Relaxed crystal structures

LiMgHg (I4mm), relaxed in r2SCAN:
{"group": "I4mm", "cell": {"a": 3.489, "c": 9.294}, "sites": [["Li", "2a", 0, 0, 0], ["Mg", "2a", 0, 0, 0.3231], ["Hg", "2a", 0, 0, 0.6475]]}

MgCuGe (F-43m), relaxed in r2SCAN:
{"group": "F-43m", "cell": {"a": 5.876}, "sites": [["Cu", "4c", 0.25, 0.25, 0.25], ["Mg", "4a", 0, 0, 0], ["Ge", "4b", 0.5, 0.5, 0.5]]}

MgAlGe (Pnma), no spin, relaxed in r2SCAN:
{"group": "Pnma", "cell": {"a": 6.656, "b": 4.029, "c": 8.222}, "sites": [["Mg", "4c", 0.0436, 0.75, 0.3221], ["Al", "4c", 0.3643, 0.25, 0.4307], ["Ge", "4c", 0.249, 0.25, 0.1195]]}

LiMgHg (P63/mmc), relaxed in r2SCAN:
{"group": "P6_3/mmc", "cell": {"a": 4.667, "c": 5.979}, "sites": [["Mg", "2a", 0, 0, 0], ["Hg", "2c", "1/3", "2/3", 0.25], ["Li", "2d", "1/3", "2/3", 0.75]]}

LiMgIn (P63/mmc), relaxed in PBEsol:
{"group": "P6_3/mmc", "cell": {"a": 4.796, "c": 6.008}, "sites": [["Mg", "2a", 0, 0, 0], ["In", "2c", "1/3", "2/3", 0.25], ["Li", "2d", "1/3", "2/3", 0.75]]}
